Relaxed structures: R-3m CdCl2(0001) on F-43m CdTe(100)

10 cells of CdCl2(0001) on 6 of CdTe(100), with [10-10] along [001]; the film is strained by +2.0% and −1.9% in the plane and +0.2% along its normal. The learned potential PET-MAD placed the film on the substrate, for up to three pairs of terminations. DFT then relaxed up to 6 Å on each side of the interface, with the rest of the substrate held and the rest of the film rigid, and the same atoms of each slab alone.

The interface (82 Cd, 80 Cl and 42 Te atoms), relaxed in r2SCAN+rVV10:
204
Lattice="4.6152 4.6152 0 -13.8457 13.8457 0 0 0 57.6" pbc="T T F"
Te -0.323 2.311 7.104
Cd 2.305 2.304 7.068
Te -4.938 6.926 7.104
Cd -2.311 6.919 7.068
Te 0.319 6.923 7.1
Te -9.553 11.541 7.104
Cd -6.926 11.534 7.068
Te -4.296 11.539 7.1
Te -8.912 16.154 7.1
Cd 0 0.001 8.78
Cd -4.615 4.616 8.78
Cd 0 4.618 8.784
Cd -9.23 9.232 8.78
Cd -4.615 9.233 8.784
Cd -9.23 13.849 8.784
Te -2.309 4.63 10.431
Te 2.308 4.602 10.43
Te -6.925 9.245 10.431
Te -2.307 9.217 10.43
Te -6.922 13.833 10.43
Te -11.54 13.861 10.431
Cd -2.308 2.308 12.056
Cd 2.308 2.308 12.056
Cd -6.923 6.923 12.056
Cd -2.308 6.923 12.056
Cd -11.538 11.538 12.056
Cd -6.923 11.538 12.056
Te 0 2.308 13.687
Te -4.615 6.923 13.687
Te 0 6.923 13.687
Te -9.23 11.538 13.687
Te -4.615 11.538 13.687
Te -9.23 16.153 13.687
Cd 0 0 15.319
Cd -4.615 4.615 15.319
Cd 0 4.615 15.319
Cd -9.23 9.23 15.319
Cd -4.615 9.23 15.319
Cd -9.23 13.846 15.319
Te -2.308 4.615 16.951
Te 2.308 4.615 16.951
Te -6.923 9.23 16.951
Te -2.308 9.23 16.951
Te -11.538 13.846 16.951
Te -6.923 13.846 16.951
Cd -2.308 2.308 18.583
Cd 2.308 2.308 18.583
Cd -6.923 6.923 18.583
Cd -2.308 6.923 18.583
Cd -11.538 11.538 18.583
Cd -6.923 11.538 18.583
Te 0 2.308 20.214
Te -4.615 6.923 20.214
Te 0 6.923 20.214
Te -9.23 11.538 20.214
Te -4.615 11.538 20.214
Te -9.23 16.153 20.214
Cd 0 0 21.846
Cd -4.615 4.615 21.846
Cd 0 4.615 21.846
Cd -9.23 9.23 21.846
Cd -4.615 9.23 21.846
Cd -9.23 13.846 21.846
Te -2.291 4.609 23.471
Te 2.293 4.615 23.47
Te -6.906 9.232 23.473
Te -2.326 9.222 23.472
Te -11.526 13.838 23.468
Te -6.938 13.849 23.469
Cd -2.297 2.302 25.116
Cd 2.299 2.301 25.099
Cd -2.318 6.912 25.116
Cd -6.911 11.546 25.11
Cd -2.316 11.534 25.105
Cd -6.932 16.151 25.119
Te 0.011 1.989 26.795
Te -4.633 6.586 26.787
Te 0.001 7.256 26.771
Te -9.224 11.211 26.769
Te -4.608 11.864 26.795
Te -9.253 16.474 26.778
Cd -4.62 9.224 26.943
Cd -0.002 4.624 26.976
Cd -9.234 13.842 26.986
Cl -1.569 1.596 30.226
Cl 2.176 2.548 30.195
Cl -4.281 4.383 30.21
Cl -0.613 5.262 30.215
Cl -7.064 7.15 30.19
Cl -3.35 8.108 30.18
Cl -9.857 9.89 30.248
Cl -6.161 10.824 30.225
Cl -12.566 12.696 30.21
Cl -8.902 13.615 30.21
Cd 0.623 0.993 31.6
Cd -4.914 6.531 31.592
Cd -1.22 7.46 31.615
Cd -7.691 9.279 31.646
Cd -3.987 10.224 31.645
Cd -9.53 15.775 31.625
Cd -2.165 3.743 31.669
Cd 1.546 4.666 31.679
Cd -10.46 12.056 31.656
Cd -6.758 12.975 31.682
Cl -0.005 3.114 33.08
Cl 3.713 4.062 33.076
Cl -2.769 5.926 33.052
Cl 0.894 6.818 33.088
Cl -5.529 8.657 33.062
Cl -1.837 9.604 33.063
Cl -8.319 11.44 33.084
Cl -4.604 12.347 33.098
Cl -11.072 14.224 33.061
Cl -7.406 15.133 33.088
Cl 0.669 1.035 36.017
Cl -2.1 3.804 36.017
Cl 1.592 4.727 36.017
Cl -4.869 6.573 36.017
Cl -1.177 7.496 36.017
Cl -7.638 9.342 36.017
Cl -3.946 10.265 36.017
Cl -10.407 12.111 36.017
Cl -6.715 13.034 36.017
Cl -9.484 15.804 36.017
Cd 0.044 3.181 37.459
Cd 3.736 4.104 37.459
Cd -2.725 5.95 37.459
Cd 0.967 6.873 37.459
Cd -5.494 8.719 37.459
Cd -1.802 9.642 37.459
Cd -8.263 11.488 37.459
Cd -4.571 12.411 37.459
Cd -11.033 14.257 37.459
Cd -7.34 15.18 37.459
Cl -1.503 1.634 38.899
Cl 2.189 2.557 38.899
Cl -4.272 4.403 38.899
Cl -0.58 5.326 38.899
Cl -7.041 7.173 38.899
Cl -3.349 8.095 38.899
Cl -9.81 9.942 38.899
Cl -6.118 10.865 38.899
Cl -12.58 12.711 38.899
Cl -8.887 13.634 38.899
Cl 0.054 3.189 41.821
Cl 3.746 4.112 41.821
Cl -2.715 5.958 41.821
Cl 0.977 6.881 41.821
Cl -5.484 8.727 41.821
Cl -1.792 9.65 41.821
Cl -8.253 11.496 41.821
Cl -4.561 12.419 41.821
Cl -11.023 14.265 41.821
Cl -7.33 15.188 41.821
Cd -1.494 1.642 43.263
Cd 2.198 2.565 43.263
Cd -4.264 4.411 43.263
Cd -0.571 5.334 43.263
Cd -7.033 7.18 43.263
Cd -3.341 8.103 43.263
Cd -9.802 9.95 43.263
Cd -6.11 10.873 43.263
Cd -12.571 12.719 43.263
Cd -8.879 13.642 43.263
Cl 0.651 1.019 44.703
Cl -2.118 3.788 44.703
Cl 1.574 4.711 44.703
Cl -4.887 6.557 44.703
Cl -1.195 7.48 44.703
Cl -7.657 9.326 44.703
Cl -3.964 10.249 44.703
Cl -10.426 12.095 44.703
Cl -6.734 13.018 44.703
Cl -9.503 15.787 44.703
Cl -1.461 1.676 47.668
Cl 2.231 2.599 47.668
Cl -4.23 4.445 47.668
Cl -0.538 5.368 47.668
Cl -6.999 7.214 47.668
Cl -3.307 8.137 47.668
Cl -9.768 9.984 47.668
Cl -6.076 10.907 47.668
Cl -12.537 12.753 47.668
Cl -8.845 13.676 47.668
Cd 0.687 1.056 49.103
Cd -2.082 3.825 49.103
Cd 1.61 4.748 49.103
Cd -4.851 6.594 49.103
Cd -1.159 7.517 49.103
Cd -7.621 9.364 49.103
Cd -3.928 10.286 49.103
Cd -10.39 12.133 49.103
Cd -6.698 13.056 49.103
Cd -9.467 15.825 49.103
Cl 0.065 3.204 50.543
Cl 3.757 4.127 50.543
Cl -2.704 5.973 50.543
Cl 0.988 6.896 50.543
Cl -5.473 8.742 50.543
Cl -1.781 9.665 50.543
Cl -8.242 11.511 50.543
Cl -4.55 12.434 50.543
Cl -11.012 14.28 50.543
Cl -7.319 15.203 50.543

The strained slab of R-3m CdCl2(0001) alone (40 Cd and 80 Cl atoms), relaxed in r2SCAN+rVV10:
120
Lattice="4.6152 4.6152 0 -13.8457 13.8457 0 0 0 33.6" pbc="T T F"
Cl -1.532 1.611 6.618
Cl 2.16 2.534 6.618
Cl -4.301 4.38 6.618
Cl -0.609 5.303 6.618
Cl -7.07 7.149 6.618
Cl -3.378 8.072 6.618
Cl -9.839 9.918 6.618
Cl -6.147 10.841 6.618
Cl -12.608 12.687 6.618
Cl -8.916 13.61 6.618
Cd 0.618 0.99 8.061
Cd -2.151 3.759 8.061
Cd 1.541 4.683 8.061
Cd -4.92 6.529 8.061
Cd -1.228 7.452 8.061
Cd -7.689 9.298 8.061
Cd -3.997 10.221 8.061
Cd -10.458 12.067 8.061
Cd -6.766 12.99 8.061
Cd -9.535 15.759 8.061
Cl -0.003 3.137 9.496
Cl 3.689 4.06 9.496
Cl -2.773 5.907 9.496
Cl 0.92 6.83 9.496
Cl -5.542 8.676 9.496
Cl -1.85 9.599 9.496
Cl -8.311 11.445 9.496
Cl -4.619 12.368 9.496
Cl -11.08 14.214 9.496
Cl -7.388 15.137 9.496
Cl 0.663 1.034 12.456
Cl -2.106 3.803 12.456
Cl 1.586 4.726 12.456
Cl -4.875 6.572 12.456
Cl -1.183 7.495 12.456
Cl -7.644 9.342 12.456
Cl -3.952 10.265 12.456
Cl -10.414 12.111 12.456
Cl -6.721 13.034 12.456
Cl -9.49 15.803 12.456
Cd 0.038 3.18 13.898
Cd 3.73 4.103 13.898
Cd -2.731 5.949 13.898
Cd 0.961 6.872 13.898
Cd -5.501 8.718 13.898
Cd -1.808 9.641 13.898
Cd -8.27 11.487 13.898
Cd -4.578 12.41 13.898
Cd -11.039 14.256 13.898
Cd -7.347 15.179 13.898
Cl -1.509 1.633 15.338
Cl 2.183 2.556 15.338
Cl -4.279 4.403 15.338
Cl -0.586 5.326 15.338
Cl -7.048 7.172 15.338
Cl -3.355 8.095 15.338
Cl -9.817 9.941 15.338
Cl -6.124 10.864 15.338
Cl -12.586 12.71 15.338
Cl -8.894 13.633 15.338
Cl 0.048 3.188 18.26
Cl 3.74 4.111 18.26
Cl -2.721 5.957 18.26
Cl 0.971 6.88 18.26
Cl -5.491 8.726 18.26
Cl -1.798 9.649 18.26
Cl -8.26 11.495 18.26
Cl -4.568 12.418 18.26
Cl -11.029 14.264 18.26
Cl -7.337 15.188 18.26
Cd -1.501 1.641 19.702
Cd 2.191 2.564 19.702
Cd -4.27 4.411 19.702
Cd -0.578 5.334 19.702
Cd -7.039 7.18 19.702
Cd -3.347 8.103 19.702
Cd -9.808 9.949 19.702
Cd -6.116 10.872 19.702
Cd -12.577 12.718 19.702
Cd -8.885 13.641 19.702
Cl 0.644 1.018 21.142
Cl -2.125 3.787 21.142
Cl 1.567 4.71 21.142
Cl -4.894 6.556 21.142
Cl -1.202 7.479 21.142
Cl -7.663 9.325 21.142
Cl -3.971 10.249 21.142
Cl -10.432 12.095 21.142
Cl -6.74 13.018 21.142
Cl -9.509 15.787 21.142
Cl -1.467 1.675 24.107
Cl 2.225 2.599 24.107
Cl -4.236 4.445 24.107
Cl -0.544 5.368 24.107
Cl -7.005 7.214 24.107
Cl -3.313 8.137 24.107
Cl -9.774 9.983 24.107
Cl -6.082 10.906 24.107
Cl -12.544 12.752 24.107
Cl -8.851 13.675 24.107
Cd 0.68 1.055 25.542
Cd -2.089 3.825 25.542
Cd 1.604 4.747 25.542
Cd -4.858 6.594 25.542
Cd -1.166 7.517 25.542
Cd -7.627 9.363 25.542
Cd -3.935 10.286 25.542
Cd -10.396 12.132 25.542
Cd -6.704 13.055 25.542
Cd -9.473 15.824 25.542
Cl 0.059 3.203 26.982
Cl 3.751 4.126 26.982
Cl -2.71 5.972 26.982
Cl 0.982 6.895 26.982
Cl -5.48 8.741 26.982
Cl -1.787 9.664 26.982
Cl -8.249 11.51 26.982
Cl -4.557 12.433 26.982
Cl -11.018 14.28 26.982
Cl -7.326 15.203 26.982

The interface (82 Cd, 80 Cl and 42 Te atoms), relaxed in r2SCAN+rVV10:
204
Lattice="4.6152 4.6152 0 -13.8457 13.8457 0 0 0 60.48" pbc="T T F"
Te -0.024 2.299 6.709
Te -4.64 6.915 6.709
Te -9.255 11.53 6.709
Cd 0.002 0.595 8.78
Cd 0.013 4.02 8.77
Cd -4.614 5.21 8.78
Cd -4.602 8.635 8.77
Cd -9.229 9.825 8.78
Cd -9.217 13.25 8.77
Te -2.304 4.622 10.294
Te 2.309 4.622 10.305
Te -6.919 9.237 10.294
Te -2.306 9.238 10.305
Te -11.534 13.852 10.294
Te -6.921 13.853 10.305
Cd -2.283 6.926 11.95
Cd -6.898 11.541 11.95
Cd -11.514 16.157 11.95
Cd 2.286 6.935 11.951
Cd -2.329 11.551 11.951
Cd -6.944 16.166 11.951
Te 0 2.308 13.572
Te -4.615 6.923 13.572
Te 0 6.923 13.572
Te -9.23 11.538 13.572
Te -4.615 11.538 13.572
Te -9.23 16.153 13.572
Cd 0 0 15.203
Cd -4.615 4.615 15.203
Cd 0 4.615 15.203
Cd -9.23 9.23 15.203
Cd -4.615 9.23 15.203
Cd -9.23 13.846 15.203
Te -2.308 4.615 16.835
Te 2.308 4.615 16.835
Te -6.923 9.23 16.835
Te -2.308 9.23 16.835
Te -11.538 13.846 16.835
Te -6.923 13.846 16.835
Cd -2.308 2.308 18.467
Cd 2.308 2.308 18.467
Cd -6.923 6.923 18.467
Cd -2.308 6.923 18.467
Cd -11.538 11.538 18.467
Cd -6.923 11.538 18.467
Te 0 2.308 20.098
Te -4.615 6.923 20.098
Te 0 6.923 20.098
Te -9.23 11.538 20.098
Te -4.615 11.538 20.098
Te -9.23 16.153 20.098
Cd 0 0 21.73
Cd -4.615 4.615 21.73
Cd 0 4.615 21.73
Cd -9.23 9.23 21.73
Cd -4.615 9.23 21.73
Cd -9.23 13.846 21.73
Te -2.308 4.615 23.362
Te 2.308 4.615 23.362
Te -6.923 9.23 23.362
Te -2.308 9.23 23.362
Te -11.538 13.846 23.362
Te -6.923 13.846 23.362
Cd 2.3 2.331 24.996
Cd -2.316 6.945 24.989
Cd 2.301 6.906 24.981
Cd -2.315 11.524 24.974
Cd -6.932 11.563 25
Cd -6.922 16.136 24.984
Te -0.017 2.258 26.632
Te -4.632 6.874 26.621
Te -0.006 6.855 26.623
Te -9.243 11.493 26.643
Te -4.605 11.506 26.628
Te -9.228 16.102 26.628
Cd -4.057 4.528 28.144
Cd -5.189 9.162 28.148
Cd -0.637 4.532 28.165
Cd -8.609 9.159 28.175
Cd -13.265 13.767 28.167
Cd -9.843 13.779 28.172
Te -2.362 4.768 30.195
Te -6.88 9.446 30.197
Te -11.559 14.009 30.212
Cl 1.268 3.295 33.424
Cl 2.194 6.969 33.438
Cl -4.264 8.831 33.403
Cl -0.566 9.742 33.398
Cl -7.046 11.609 33.442
Cl -3.375 12.507 33.438
Cl -9.778 14.373 33.441
Cl -6.113 15.284 33.413
Cl -8.899 18.06 33.425
Cl -1.471 6.071 33.467
Cd -5.813 7.277 34.819
Cd -11.349 12.818 34.832
Cd -0.274 1.748 34.862
Cd -3.04 4.511 34.854
Cd 0.663 5.435 34.899
Cd -2.119 8.216 34.864
Cd -8.59 10.053 34.863
Cd -4.899 10.967 34.871
Cd -7.65 13.748 34.891
Cd -10.433 16.516 34.864
Cl -0.898 3.885 36.304
Cl 2.806 4.809 36.312
Cl -3.68 6.662 36.274
Cl 0.03 7.601 36.304
Cl -6.436 9.414 36.282
Cl -2.735 10.353 36.283
Cl -9.218 12.195 36.295
Cl -5.51 13.123 36.309
Cl -11.972 14.96 36.282
Cl -8.274 15.905 36.292
Cl -0.232 1.785 39.238
Cl -3.001 4.554 39.238
Cl 0.691 5.477 39.238
Cl -5.77 7.324 39.238
Cl -2.078 8.247 39.238
Cl -8.539 10.093 39.238
Cl -4.847 11.016 39.238
Cl -11.308 12.862 39.238
Cl -7.616 13.785 39.238
Cl -10.385 16.554 39.238
Cd -0.857 3.931 40.68
Cd 2.835 4.854 40.68
Cd -3.626 6.7 40.68
Cd 0.066 7.623 40.68
Cd -6.395 9.469 40.68
Cd -2.703 10.392 40.68
Cd -9.165 12.238 40.68
Cd -5.472 13.161 40.68
Cd -11.934 15.008 40.68
Cd -8.241 15.931 40.68
Cl 1.288 3.308 42.12
Cl -1.481 6.077 42.12
Cl 2.211 7 42.12
Cl -4.25 8.846 42.12
Cl -0.558 9.769 42.12
Cl -7.019 11.615 42.12
Cl -3.327 12.538 42.12
Cl -9.788 14.384 42.12
Cl -6.096 15.307 42.12
Cl -8.865 18.076 42.12
Cl -0.847 3.939 45.042
Cl 2.845 4.862 45.042
Cl -3.616 6.708 45.042
Cl 0.076 7.631 45.042
Cl -6.385 9.477 45.042
Cl -2.693 10.4 45.042
Cl -9.154 12.246 45.042
Cl -5.462 13.169 45.042
Cl -11.924 15.016 45.042
Cl -8.231 15.939 45.042
Cd 1.297 3.316 46.484
Cd -1.472 6.085 46.484
Cd 2.22 7.008 46.484
Cd -4.242 8.854 46.484
Cd -0.549 9.777 46.484
Cd -7.011 11.623 46.484
Cd -3.319 12.546 46.484
Cd -9.78 14.392 46.484
Cd -6.088 15.315 46.484
Cd -8.857 18.084 46.484
Cl -0.25 1.769 47.925
Cl -3.019 4.538 47.925
Cl 0.673 5.461 47.925
Cl -5.788 7.308 47.925
Cl -2.096 8.23 47.925
Cl -8.558 10.077 47.925
Cl -4.865 11 47.925
Cl -11.327 12.846 47.925
Cl -7.635 13.769 47.925
Cl -10.404 16.538 47.925
Cl -2.362 2.427 50.889
Cl 1.33 3.35 50.889
Cl -5.131 5.196 50.889
Cl -1.439 6.119 50.889
Cl -7.9 7.965 50.889
Cl -4.208 8.888 50.889
Cl -10.669 10.734 50.889
Cl -6.977 11.657 50.889
Cl -13.438 13.503 50.889
Cl -9.746 14.426 50.889
Cd -0.214 1.806 52.324
Cd -2.983 4.576 52.324
Cd 0.709 5.499 52.324
Cd -5.752 7.345 52.324
Cd -2.06 8.268 52.324
Cd -8.522 10.114 52.324
Cd -4.829 11.037 52.324
Cd -11.291 12.883 52.324
Cd -7.599 13.806 52.324
Cd -10.368 16.575 52.324
Cl -0.836 3.954 53.764
Cl 2.856 4.877 53.764
Cl -3.605 6.723 53.764
Cl 0.087 7.646 53.764
Cl -6.374 9.492 53.764
Cl -2.682 10.415 53.764
Cl -9.143 12.261 53.764
Cl -5.451 13.184 53.764
Cl -11.913 15.031 53.764
Cl -8.22 15.954 53.764
